Relaxed surfaces of O3MgLi4 (R-3m)

Miller indices refer to the conventional cell with roughly a = 3.1 Å, c = 23.4 Å. A slab's termination, or an adsorbate's site, needn't be the most stable one. Unless it was free, the lattice is the bulk crystal's, which may come from another functional.

A (0001) slab (8 Li, 2 Mg and 6 O atoms), relaxed in r2SCAN with the first 6 atoms held:
16
Lattice="3.1253 0 0 -1.5627 2.7066 0 0 0 28.5372" pbc="T T F"
Mg 0 0 11.723
O 0 1.804 12.917
Li 1.563 0.902 13.6
Li 0 1.804 14.938
O 1.563 0.902 15.612
Li 0 0 16.287
Li 0 0 7.176
O 0 1.804 7.827
Li 1.563 0.902 8.505
Li 0 1.804 9.847
O 1.563 0.902 10.529
Li 1.563 0.902 17.627
O 0 0 18.307
Mg 0 1.804 19.502
O 1.563 0.902 20.698
Li 0 0 21.362

A (10-14) slab (20 Li, 5 Mg and 15 O atoms), relaxed in r2SCAN:
40
Lattice="3.1253 0 0 0 8.574 0 0 0 25.8348" pbc="T T F"
Li 0 1.884 7.137
Li 1.563 7.542 7.381
O 1.563 2.859 7.716
O 0 8.554 7.915
Mg 0 4.299 8.128
O 1.563 5.736 8.322
Li 1.563 0.969 8.475
Li 0 6.759 8.815
Li 1.563 2.935 9.636
Li 0 0.142 9.883
O 0 3.956 10.177
O 1.563 1.125 10.442
Mg 1.563 5.44 10.474
O 0 6.889 10.768
Li 0 2.115 10.997
Li 1.563 7.893 11.295
Li 0 4.103 12.078
Li 1.563 1.282 12.379
O 1.563 5.106 12.609
O 0 2.278 12.917
Mg 0 6.565 12.917
O 1.563 8.025 13.226
Li 1.563 3.274 13.455
Li 0 0.454 13.756
Li 1.563 5.238 14.54
Li 0 2.442 14.838
O 0 6.241 15.067
O 1.563 3.432 15.392
Mg 1.563 7.691 15.361
O 0 0.6 15.658
Li 0 4.415 15.952
Li 1.563 1.622 16.199
Li 0 6.372 17.02
Li 1.563 3.588 17.359
O 1.563 7.395 17.513
Mg 0 0.258 17.707
O 0 4.577 17.92
O 1.563 1.698 18.119
Li 1.563 5.588 18.454
Li 0 2.673 18.697

A (10-17) slab (20 Li, 5 Mg and 15 O atoms), relaxed in r2SCAN with the first 16 atoms held:
40
Lattice="3.1253 0 0 -1.5627 10.0187 0 0 0 24.2682" pbc="T T F"
Li 0 0.614 10.255
O 1.563 1.706 10.53
Li 0 2.799 10.805
Li 0 4.975 11.362
O 1.563 9.064 11.528
O 1.563 6.073 11.632
Mg 0 7.569 11.58
Li 1.563 0.144 11.798
Li 1.563 2.32 12.356
O 0 3.412 12.631
Li 1.563 4.505 12.906
Li 1.563 6.681 13.463
O 1.563 0.751 13.629
O 0 7.779 13.734
Mg 1.563 9.275 13.681
Li 0 1.85 13.899
Li 0 1.573 7.139
O 1.563 5.53 7.422
O 1.563 2.65 7.477
Mg 0 4.122 7.515
Li 0 6.558 7.48
Li 0 9.032 8.143
O 0 0.005 8.383
Li 1.563 1.133 8.693
Li 1.563 3.269 9.318
O 0 7.378 9.339
Mg 1.563 5.865 9.466
O 0 4.349 9.598
Li 1.563 8.454 9.655
Li 0 4.032 14.51
O 1.563 5.098 14.86
Li 0 6.223 15.103
Li 0 8.404 15.573
Mg 1.563 0.907 15.683
O 0 2.407 15.723
O 1.563 9.545 15.81
Li 1.563 3.421 16.005
Li 1.563 6.036 16.734
O 0 7.041 16.85
Li 1.563 8.153 17.184
